Relaxed surfaces of NaPb2IO6 (P21/c)

Miller indices refer to the conventional cell with roughly a = 6.0 Å, b = 5.7 Å, c = 10.1 Å, beta = 125.6°. A slab's termination, or an adsorbate's site, needn't be the most stable one. Unless it was free, the lattice is the bulk crystal's, which may come from another functional.

A (10-1) slab (4 I, 4 Na, 24 O and 8 Pb atoms), relaxed in r2SCAN+rVV10:
40
Lattice="5.6645 0 0 0 8.1636 0 0 0 26.5336" pbc="T T F"
O 1.085 4.265 7.338
O 4.041 3.961 7.883
Pb 2.617 5.758 8.322
Na 5.634 0.013 8.848
I 5.648 4.098 8.82
O 0.228 2.232 8.893
Pb 2.668 2.152 9.02
O 5.524 5.961 8.96
O 1.701 4.224 9.817
O 1.698 7.763 10.313
O 4.717 4.007 10.45
O 4.345 8.087 10.626
O 2.665 1.859 11.322
Pb 5.574 6.198 11.558
I 2.833 8.15 11.744
Pb 5.601 2.014 11.859
Na 2.804 4.139 11.852
O 3.087 6.352 12.148
O 1.391 0.167 12.921
O 4.003 0.488 13.15
O 1.171 3.511 13.383
O 4.223 3.832 13.613
O 0.255 5.81 14.385
Pb 2.769 1.984 14.675
Na 5.636 8.024 14.682
I 0 4.012 14.79
Pb 2.742 5.964 14.976
O 5.497 2.14 15.212
O 1.512 4.075 15.908
O 1.885 8.155 16.084
O 4.53 4.399 16.221
O 4.534 7.938 16.717
Pb 5.501 1.846 17.514
O 3.06 1.767 17.64
O 2.692 6.201 17.574
Na 2.802 3.986 17.685
I 2.816 8.064 17.714
Pb 5.449 6.404 18.211
O 1.209 0.038 18.651
O 3.917 7.897 19.195

A (10-1) slab (6 I, 6 Na, 36 O and 12 Pb atoms), relaxed in r2SCAN+rVV10 with the first 24 atoms held:
60
Lattice="5.6645 0 0 0 8.1636 0 0 0 32.4751" pbc="T T F"
O 1.367 0.146 12.943
O 4.021 0.375 13.182
O 1.189 3.624 13.352
O 4.199 3.853 13.591
O 0.154 5.85 14.35
Pb 2.883 2.038 14.719
I 0 4.026 14.752
Pb 2.781 6.014 14.785
Na 0 8.108 14.752
O 5.511 2.202 15.154
O 1.465 4.2 15.913
O 4.476 4.429 16.153
O 1.644 7.678 16.322
O 4.298 7.907 16.562
O 2.678 1.741 17.321
Na 2.832 3.999 17.723
Pb 5.613 6.093 17.69
I 2.832 8.08 17.723
Pb 0.051 1.905 17.756
O 2.986 6.256 18.125
O 1.367 0.09 18.884
O 4.021 0.319 19.124
O 1.189 3.569 19.293
O 4.199 3.797 19.533
O 1.101 4.184 7.355
O 4.053 3.908 7.909
Pb 2.618 5.703 8.308
I 5.661 4.061 8.843
O 0.235 2.191 8.949
O 5.555 5.922 8.939
Na 5.619 8.135 8.874
Pb 2.667 2.105 9.046
O 1.72 4.192 9.825
O 1.68 7.78 10.336
O 4.745 3.992 10.478
O 4.325 8.058 10.647
O 2.68 1.843 11.375
Pb 5.597 6.192 11.619
Na 2.826 4.112 11.815
I 2.822 8.132 11.769
Pb 5.62 1.995 11.891
O 3.02 6.316 12.149
O 0.188 5.791 20.326
Pb 2.788 1.948 20.584
I 5.655 3.975 20.706
Na 5.659 7.995 20.66
Pb 2.764 5.915 20.856
O 5.513 2.1 21.1
O 1.493 4.049 21.828
O 1.913 8.115 21.997
O 4.512 4.327 22.139
O 4.552 7.915 22.65
Pb 5.499 1.838 23.429
O 3.067 1.752 23.526
O 2.722 6.185 23.536
Na 2.786 3.971 23.601
I 2.829 8.046 23.632
Pb 5.451 6.404 24.167
O 1.221 0.035 24.567
O 3.933 7.923 25.121
